Relaxed structures from a DFT study of interstitial Cl in amorphous InGaZnO4

They can include metastable forms and reference structures, such as a clean host or a free molecule. Learned potentials proposed many of the starting structures, and made any amorphous part.

A periodic cell (1 Cl, 24 Ga, 24 In, 96 O and 24 Zn atoms, charge -1), relaxed in r2SCAN:
169
Lattice="12.9318 0 0 0 12.9318 0 0 0 12.9318" pbc="T T T"
O 10.543 7.928 0.028
O 11.086 1.771 0.081
In 7.815 3.578 0.076
O 4.428 8.749 0.235
Zn 2.704 9.736 0.191
Zn 11.08 6.143 0.34
O 0.103 6.262 0.257
O 7.967 1.453 0.423
In 6.383 7.203 0.366
O 1.794 11.638 0.459
O 2.521 1.518 0.641
O 7.805 5.638 0.647
Ga 1.602 3.134 0.795
O 5.104 1.057 0.872
Ga 3.283 5.495 0.856
O 1.048 9.125 0.918
In 5.564 10.261 1.109
Ga 0.162 10.78 1.053
O 4.977 5.883 1.339
In 11.087 3.403 1.467
Ga 0.598 7.483 1.525
Ga 8.638 11.558 1.581
Zn 10.48 8.646 1.809
O 8.958 3.402 1.941
O 6.779 8.701 1.866
O 6.803 11.844 1.873
Zn 2.451 12.848 1.876
Cl 0.02 0.644 1.976
O 0.205 3.609 1.961
O 2.72 4.084 2.114
O 10.794 5.42 2.183
O 1.954 6.474 2.302
O 4.019 11.294 2.299
O 9.497 10.175 2.42
In 8.703 5.494 2.513
O 9.599 12.854 2.492
In 8.423 1.552 2.725
O 12.233 7.987 2.774
O 12.457 10.82 2.76
In 5.231 0.144 2.926
Zn 5.326 5.32 3.092
O 9.367 7.467 3.115
Ga 1.256 4.735 3.235
O 6.465 1.783 3.271
O 3.12 0.793 3.431
In 7.975 8.974 3.541
Zn 10.845 11.652 3.488
Zn 3.248 2.722 3.698
O 11.152 2.692 3.69
O 2.356 8.957 3.673
Ga 12.912 2.153 3.777
O 7.136 5.017 3.823
Ga 2.861 7.221 3.785
Zn 0.383 9.469 3.808
Ga 3.579 10.378 3.871
In 11.154 6.546 3.965
O 4.644 6.923 4.036
O 1.433 3.151 4.283
O 4.593 3.908 4.301
O 12.793 5.349 4.386
O 5.199 9.691 4.361
O 2.339 5.758 4.835
O 0.261 0.735 4.904
In 6.473 3.13 4.854
O 9.515 5.14 4.925
O 2.482 11.383 4.937
Ga 2.026 0.225 5.047
O 8.588 2.24 4.976
O 5.383 12.482 4.98
Ga 10.103 3.321 5.06
O 8.16 10.314 5.059
O 7.214 7.576 5.223
Ga 5.383 8.147 5.351
O 10.693 11.943 5.377
Ga 7.668 5.764 5.556
Zn 6.414 10.983 5.593
Zn 4.201 5.479 5.698
O 0.261 9.482 5.697
O 3.103 1.398 5.976
Ga 0.881 5.371 5.954
O 11.247 7.143 5.978
O 6.222 4.815 6.315
Ga 9.386 11.101 6.407
Zn 12.131 12.776 6.355
Zn 1.605 10.614 6.541
Zn 8.155 1.214 6.616
O 4.361 7.302 6.63
In 4.88 0.572 6.693
O 6.345 2.106 6.73
Ga 12.626 8.123 6.713
O 10.62 3.497 6.803
O 7.807 12.214 6.819
O 0.642 3.823 6.906
O 5.99 9.46 6.918
O 1.064 12.442 7.025
In 10.402 5.599 7.093
O 0.819 6.681 7.238
In 7.851 8.425 7.177
O 9.618 9.381 7.172
In 2.355 2.737 7.315
O 3.447 4.549 7.283
O 8.441 6.21 7.274
In 5.35 3.758 7.978
O 2.556 9.925 8.017
O 11.844 0.994 8.128
In 4.287 8.793 8.089
O 10.265 11.646 8.109
In 12.154 3.161 8.303
O 4.19 1.998 8.379
O 5.179 12.415 8.444
O 12.37 8.632 8.45
O 8.611 1.176 8.64
Zn 2.84 5.802 8.703
Zn 10.771 9.81 8.729
O 11.467 5.222 8.818
Ga 10.299 0.335 8.948
In 7.222 12.34 8.862
In 0.852 0.057 9.004
O 1.308 2.249 9.085
Zn 12.773 6.607 9.1
O 7.276 7.811 9.08
Zn 7.818 5.956 9.235
O 3.044 7.545 9.36
O 6.715 4.265 9.505
In 1.263 9.363 9.573
O 0.119 11.144 9.722
Ga 4.487 0.765 9.764
O 4.01 4.476 9.838
Zn 7.586 2.361 9.95
O 5.101 9.358 10.012
O 7.729 10.729 9.97
O 1.263 5.338 10.102
O 2.993 12.465 10.135
O 11.28 2.913 10.197
Ga 6.906 9.112 10.325
O 6.361 0.83 10.463
O 9.293 5.965 10.487
In 2.288 3.48 10.626
O 10.235 9.337 10.568
Zn 4.106 10.911 10.741
Ga 10.158 4.346 10.815
O 0.214 7.838 10.804
O 10.277 12.765 10.75
Ga 5.447 4.723 10.951
O 0.218 0.587 11.125
O 3.65 1.776 11.175
O 8.736 3.169 11.193
In 3.958 7.868 11.227
O 2.63 9.658 11.182
Zn 9.274 10.896 11.17
Zn 12.013 11.868 11.186
O 5.565 6.473 11.426
Zn 9.24 7.691 11.417
Ga 12.193 2.168 11.618
Ga 1.064 6.402 11.627
Zn 11.78 8.918 11.742
In 2.142 0.263 11.924
O 7.526 8.494 11.939
O 0.739 3.159 12.063
O 5.836 3.453 12.237
O 5.283 11.408 12.238
Zn 9.576 0.774 12.414
O 2.683 6.656 12.444
O 10.809 4.463 12.518
In 6.554 0.073 12.598
O 3.175 3.95 12.628
O 11.864 10.677 12.655
O 8.589 11.859 12.694
Ga 4.324 2.405 12.842

A periodic cell (1 Cl, 24 Ga, 24 In, 96 O and 24 Zn atoms, charge -1), relaxed in HSE06:
169
Lattice="12.9318 0 0 0 12.9318 0 0 0 12.9318" pbc="T T T"
O 10.54 7.909 0.008
O 11.088 1.778 0.072
In 7.787 3.558 0.11
O 0.106 6.334 0.219
O 4.447 8.754 0.227
Zn 2.713 9.732 0.176
O 7.946 1.444 0.446
Zn 11.11 6.134 0.366
In 6.385 7.194 0.371
O 1.792 11.669 0.448
O 2.505 1.533 0.619
O 7.778 5.609 0.675
Ga 1.594 3.155 0.776
O 5.08 1.052 0.877
Ga 3.286 5.499 0.855
O 1.086 9.15 0.963
Ga 0.183 10.79 1.049
In 5.568 10.251 1.128
O 4.968 5.898 1.349
In 11.089 3.395 1.481
Ga 0.61 7.503 1.523
Ga 8.627 11.562 1.587
Zn 10.457 8.636 1.781
Zn 2.49 12.87 1.849
O 0.196 3.709 1.879
O 6.781 8.696 1.87
O 6.797 11.835 1.89
Cl 0.034 0.714 1.995
O 8.963 3.385 1.952
O 2.713 4.092 2.111
O 10.781 5.416 2.2
O 1.939 6.474 2.305
O 4.026 11.287 2.317
O 9.489 10.172 2.405
In 8.704 5.482 2.518
O 9.584 12.858 2.491
In 8.416 1.548 2.736
O 12.479 10.86 2.75
O 12.224 7.999 2.751
In 5.242 0.129 2.945
Zn 5.328 5.328 3.1
O 9.358 7.462 3.103
Ga 1.212 4.729 3.202
O 6.47 1.763 3.285
O 3.133 0.804 3.429
In 7.982 8.965 3.537
Zn 10.839 11.646 3.471
O 11.164 2.702 3.703
Zn 3.23 2.753 3.657
O 2.355 8.943 3.693
Ga 12.889 2.105 3.84
O 7.14 5.009 3.821
Ga 2.848 7.203 3.791
Zn 0.381 9.484 3.795
In 11.157 6.564 3.949
Ga 3.569 10.364 3.881
O 4.631 6.918 4.048
O 1.4 3.139 4.235
O 4.6 3.898 4.298
O 12.792 5.371 4.38
O 5.18 9.68 4.383
In 6.469 3.128 4.846
O 2.34 5.741 4.835
O 0.275 0.693 4.936
O 9.509 5.145 4.917
Ga 2.051 0.225 5.008
O 8.588 2.241 4.976
O 8.148 10.313 5.034
O 2.496 11.387 4.952
O 5.386 12.482 4.992
Ga 10.091 3.33 5.057
O 7.212 7.568 5.226
Ga 5.382 8.134 5.356
O 10.673 11.928 5.357
Ga 7.67 5.758 5.552
Zn 6.403 10.962 5.595
Zn 4.193 5.471 5.701
O 0.251 9.501 5.68
Ga 0.881 5.368 5.944
O 11.23 7.177 5.945
O 3.074 1.363 6.019
O 6.245 4.79 6.314
Ga 9.372 11.093 6.39
Zn 12.114 12.706 6.372
Zn 8.134 1.198 6.611
O 4.386 7.287 6.643
Zn 1.602 10.616 6.551
In 4.87 0.572 6.691
O 6.333 2.096 6.708
Ga 12.619 8.141 6.689
O 10.623 3.521 6.786
O 7.816 12.199 6.832
O 0.663 3.818 6.898
O 5.991 9.44 6.93
In 10.412 5.624 7.056
O 1.004 12.399 7.082
O 0.812 6.706 7.188
In 7.836 8.405 7.181
O 9.572 9.395 7.183
In 2.365 2.735 7.335
O 3.476 4.525 7.293
O 8.451 6.206 7.264
In 5.368 3.739 7.967
O 2.555 9.881 8.009
In 4.289 8.775 8.094
O 10.328 11.657 8.066
O 11.816 1.039 8.158
In 12.139 3.203 8.289
O 4.205 1.998 8.383
O 12.383 8.668 8.423
O 5.188 12.432 8.431
O 8.591 1.149 8.653
O 11.521 5.265 8.726
Zn 2.897 5.779 8.73
Zn 10.76 9.803 8.715
Ga 10.284 0.321 8.945
In 7.205 12.328 8.861
In 0.77 0.1 9.005
O 1.311 2.256 9.085
Zn 12.821 6.63 9.06
O 7.305 7.801 9.087
Zn 7.835 5.937 9.221
O 3.107 7.52 9.368
O 6.709 4.247 9.502
In 1.265 9.41 9.575
Ga 4.487 0.766 9.771
O 0.15 11.176 9.769
O 4.016 4.453 9.852
Zn 7.575 2.339 9.97
O 5.118 9.348 10.009
O 7.723 10.728 9.964
O 1.288 5.355 10.101
O 11.283 2.979 10.201
O 3.052 12.455 10.186
Ga 6.916 9.101 10.323
O 6.345 0.813 10.483
O 9.309 5.934 10.474
In 2.285 3.487 10.628
O 10.229 9.343 10.561
O 10.27 12.757 10.746
O 0.239 7.868 10.771
Zn 4.139 10.895 10.773
Ga 10.115 4.321 10.877
Ga 5.45 4.71 10.954
O 0.209 0.613 11.126
O 3.634 1.795 11.168
O 8.708 3.144 11.234
In 3.981 7.863 11.23
O 2.649 9.64 11.174
Zn 9.258 10.902 11.169
Zn 12.009 11.884 11.21
O 5.565 6.453 11.443
Zn 9.243 7.677 11.4
Ga 12.186 2.197 11.61
Ga 1.088 6.441 11.603
Zn 11.772 8.912 11.726
In 2.13 0.279 11.904
O 7.526 8.465 11.93
O 0.74 3.168 12.04
O 5.825 3.449 12.251
O 5.322 11.386 12.27
Zn 9.571 0.772 12.434
O 2.693 6.667 12.446
In 6.539 0.073 12.621
O 3.168 3.957 12.633
O 10.785 4.457 12.559
O 11.889 10.664 12.656
O 8.588 11.867 12.705
Ga 4.307 2.401 12.835

A periodic cell (24 Ga, 24 In, 96 O and 24 Zn atoms), relaxed in r2SCAN:
168
Lattice="12.9318 0 0 0 12.9318 0 0 0 12.9318" pbc="T T T"
O 10.557 7.839 0.006
O 11.12 1.623 0.11
In 7.77 3.523 0.139
Zn 2.709 9.671 0.214
O 0.133 6.228 0.328
O 4.438 8.715 0.251
Zn 11.111 6.062 0.387
In 6.374 7.157 0.385
O 7.931 1.408 0.477
O 1.758 11.659 0.459
O 2.426 1.428 0.611
O 7.785 5.581 0.697
O 5.029 0.979 0.847
Ga 1.491 2.998 0.84
Ga 3.261 5.442 0.781
O 1.039 9.13 0.934
Ga 0.158 10.779 1.014
In 5.601 10.216 1.132
O 4.933 5.834 1.331
In 11.035 3.261 1.52
Ga 0.595 7.498 1.573
Ga 8.664 11.565 1.57
Zn 10.444 8.614 1.75
Zn 2.663 12.777 1.778
O 6.798 8.655 1.889
O 6.828 11.823 1.896
O 0.067 2.707 1.983
O 8.944 3.355 1.99
O 2.378 4.212 1.963
O 10.855 5.331 2.229
O 4.053 11.298 2.303
O 1.986 6.627 2.418
O 9.547 10.177 2.393
In 8.735 5.452 2.546
O 9.622 12.866 2.484
O 12.573 11.051 2.738
In 8.402 1.515 2.795
O 12.214 8.071 2.784
In 5.279 0.147 2.92
Zn 5.329 5.386 3.097
O 9.387 7.442 3.082
O 6.43 1.839 3.237
O 3.092 0.775 3.388
Ga 1.483 4.947 3.426
In 8.014 8.97 3.546
Zn 10.859 11.666 3.469
O 2.366 9.092 3.733
Ga 12.923 2.324 3.817
O 11.121 2.71 3.821
O 7.121 5.039 3.835
Ga 2.918 7.381 3.846
Zn 0.37 9.581 3.79
Zn 3.259 2.622 3.944
Ga 3.633 10.459 3.928
In 11.177 6.567 3.958
O 4.683 6.991 4.048
O 1.48 3.282 4.332
O 4.54 3.958 4.259
O 12.849 5.406 4.38
O 5.249 9.736 4.368
O 0.256 0.694 4.597
In 6.431 3.17 4.841
O 9.494 5.169 4.94
O 2.372 5.883 4.911
Ga 1.999 0.238 4.994
O 8.529 2.254 4.999
O 8.194 10.372 5.002
O 5.406 12.517 4.962
Ga 10.039 3.34 5.135
O 2.6 11.451 5.056
O 7.25 7.606 5.245
O 10.687 11.973 5.349
Ga 5.432 8.204 5.378
Ga 7.659 5.784 5.57
Zn 6.456 11.019 5.596
Zn 4.232 5.542 5.742
O 0.224 9.575 5.688
O 3.071 1.499 5.879
Ga 0.865 5.441 6.017
O 11.274 7.165 5.967
Zn 12.122 12.848 6.233
O 6.186 4.845 6.319
Ga 9.39 11.11 6.386
Zn 8.088 1.226 6.632
O 4.364 7.367 6.625
Zn 1.584 10.678 6.559
In 4.82 0.584 6.661
O 6.28 2.129 6.705
Ga 12.614 8.2 6.71
O 7.799 12.214 6.808
O 10.539 3.536 6.875
O 0.603 3.858 6.901
O 6.017 9.485 6.94
O 1.028 12.576 6.926
In 10.393 5.653 7.107
O 9.618 9.381 7.146
In 7.855 8.421 7.235
In 2.324 2.772 7.322
O 3.432 4.57 7.287
O 8.42 6.211 7.299
O 0.829 6.773 7.254
In 5.325 3.741 7.984
O 2.526 9.96 8.024
O 11.791 1.039 8.084
In 4.267 8.837 8.095
O 10.244 11.649 8.092
O 4.131 1.969 8.349
In 12.115 3.221 8.326
O 5.164 12.414 8.389
O 12.366 8.694 8.457
O 8.561 1.174 8.639
Zn 2.854 5.799 8.749
Zn 10.737 9.82 8.727
O 11.507 5.286 8.787
In 7.193 12.313 8.847
In 0.739 0.122 8.943
Ga 10.257 0.342 8.916
O 1.266 2.276 9.079
Zn 12.791 6.66 9.101
O 7.311 7.789 9.134
Zn 7.809 5.917 9.252
O 3.048 7.558 9.358
O 6.709 4.221 9.513
In 1.255 9.4 9.593
Ga 4.458 0.727 9.736
O 0.125 11.199 9.704
O 4.007 4.441 9.832
Zn 7.546 2.335 9.978
O 5.102 9.34 10.024
O 7.716 10.711 9.964
O 1.27 5.332 10.123
O 3.026 12.402 10.13
O 11.266 2.938 10.227
Ga 6.904 9.098 10.36
O 6.321 0.786 10.461
O 9.267 5.883 10.534
O 10.203 9.311 10.564
In 2.268 3.47 10.658
O 10.247 12.764 10.717
O 0.207 7.83 10.814
Zn 4.119 10.881 10.788
Ga 10.096 4.274 10.91
Ga 5.432 4.679 10.963
O 0.193 0.616 11.095
O 3.607 1.742 11.146
In 3.963 7.845 11.227
O 2.623 9.642 11.209
Zn 9.265 10.895 11.153
Zn 11.982 11.891 11.17
O 8.724 3.046 11.273
O 5.552 6.426 11.445
Zn 9.221 7.644 11.42
Ga 12.171 2.176 11.652
Ga 1.034 6.388 11.65
Zn 11.748 8.894 11.726
In 2.107 0.21 11.859
O 7.518 8.457 11.968
O 0.697 3.213 12.107
O 5.849 3.374 12.206
O 5.32 11.341 12.265
Zn 9.533 0.794 12.38
O 2.667 6.645 12.437
In 6.549 0.034 12.593
O 3.239 3.889 12.608
O 10.801 4.364 12.597
O 11.858 10.662 12.622
O 8.583 11.848 12.683
Ga 4.319 2.352 12.799
